Relaxed surfaces of Fe3Ni4 (I4/mmm)

Miller indices refer to the conventional cell with roughly a = 2.5 Å, c = 24.9 Å. A slab's termination, or an adsorbate's site, needn't be the most stable one. Unless it was free, the lattice is the bulk crystal's, which may come from another functional.

A (107) slab (18 Fe and 24 Ni atoms, net moment 68.4 μB), relaxed in r2SCAN:
42
Lattice="2.4911 0 0 -1.2455 15.2366 0 0 0 24.4434" pbc="T T F"
Ni 0 5.92 7.135
Fe 1.246 8.108 7.098
Ni 0 10.266 7.136
Ni 1.246 12.396 7.118
Fe 0 14.608 7.095
Fe 0 1.626 7.159
Ni 1.246 3.792 7.207
Fe 1.246 6.661 9.142
Ni 0 8.825 9.114
Ni 1.246 10.971 9.104
Fe 0 13.137 9.135
Fe 0 0.195 9.232
Ni 1.246 2.361 9.194
Ni 0 4.501 9.165
Ni 1.246 9.54 11.13
Ni 0 3.093 11.212
Fe 1.246 5.263 11.194
Ni 0 7.423 11.178
Fe 0 11.723 11.158
Ni 1.246 0.969 11.26
Fe 1.246 14.027 11.274
Fe 1.246 3.828 13.249
Ni 0 5.999 13.231
Ni 1.246 8.122 13.184
Fe 0 10.301 13.17
Ni 0 1.668 13.265
Fe 1.246 12.605 13.285
Ni 0 14.788 13.313
Ni 1.246 6.73 15.249
Fe 0 8.896 15.212
Ni 0 0.266 15.329
Fe 1.246 2.43 15.302
Ni 0 4.591 15.278
Fe 1.246 11.191 15.308
Ni 0 13.357 15.34
Ni 1.246 5.299 17.236
Fe 1.246 0.983 17.345
Ni 0 3.172 17.309
Fe 0 7.465 17.284
Fe 1.246 9.72 17.348
Ni 0 11.932 17.326
Ni 1.246 14.062 17.308

A (001) slab (3 Fe and 4 Ni atoms, net moment 11.3 μB), relaxed in r2SCAN with the first 3 atoms held:
7
Lattice="2.4911 0 0 0 2.4911 0 0 0 24.9102" pbc="T T F"
Ni 0 0 10.609
Ni 1.246 1.246 12.334
Fe 0 0 14.117
Ni 0 0 7.121
Fe 1.246 1.246 8.823
Fe 1.246 1.246 16.069
Ni 0 0 17.777

A (105) slab (15 Fe and 20 Ni atoms, net moment 57.2 μB), relaxed in r2SCAN with the first 13 atoms held:
35
Lattice="2.4911 0 0 -1.2455 13.9614 0 0 0 24.9424" pbc="T T F"
Ni 0 9.434 10.533
Fe 1.246 7.294 10.858
Ni 0 5.155 11.184
Ni 1.246 3.055 11.529
Fe 0 0.904 11.849
Fe 0 12.573 12.098
Ni 1.246 10.422 12.417
Ni 0 8.323 12.763
Fe 1.246 6.183 13.088
Ni 0 4.044 13.413
Ni 1.246 1.944 13.759
Fe 1.246 13.754 14.078
Fe 0 11.462 14.327
Ni 1.246 5.161 7.163
Fe 0 3.076 7.431
Fe 1.246 0.853 7.655
Ni 1.246 12.645 7.998
Ni 0 10.548 8.345
Fe 1.246 8.422 8.608
Ni 0 6.305 8.901
Ni 1.246 4.168 9.309
Fe 0 1.996 9.653
Fe 0 13.67 9.881
Ni 1.246 11.534 10.182
Ni 1.246 9.331 14.653
Ni 0 7.22 14.992
Fe 1.246 5.086 15.307
Ni 0 2.926 15.64
Ni 1.246 0.784 16.041
Fe 1.246 12.626 16.324
Fe 0 10.359 16.564
Ni 1.246 8.213 16.827
Ni 0 6.118 17.192
Fe 1.246 3.967 17.522
Ni 0 1.886 17.782

A (103) slab (15 Fe and 20 Ni atoms, net moment 57 μB), relaxed in r2SCAN:
35
Lattice="2.4911 0 0 -1.2455 13.0422 0 0 0 25.6892" pbc="T T F"
Ni 1.246 7.424 7.198
Ni 0 12.886 7.469
Fe 0 5.424 7.83
Fe 1.246 10.869 8.051
Fe 1.246 3.264 8.387
Ni 0 8.845 8.712
Ni 0 1.225 8.995
Ni 1.246 6.819 9.491
Ni 0 12.221 9.749
Fe 0 4.744 10.198
Fe 1.246 10.163 10.461
Fe 1.246 2.546 10.774
Ni 0 8.121 11.161
Ni 0 0.483 11.428
Ni 1.246 6.123 11.88
Ni 0 11.521 12.139
Fe 0 4.055 12.557
Fe 1.246 9.474 12.845
Fe 1.246 1.85 13.132
Ni 0 7.427 13.55
Ni 1.246 12.824 13.809
Ni 1.246 5.423 14.262
Ni 0 10.826 14.528
Fe 0 3.359 14.915
Fe 1.246 8.784 15.229
Fe 1.246 1.161 15.491
Ni 0 6.726 15.94
Ni 1.246 12.129 16.198
Ni 1.246 4.68 16.694
Ni 0 10.103 16.977
Fe 0 2.641 17.303
Fe 1.246 8.079 17.638
Fe 1.246 0.481 17.859
Ni 0 6.061 18.22
Ni 1.246 11.523 18.491
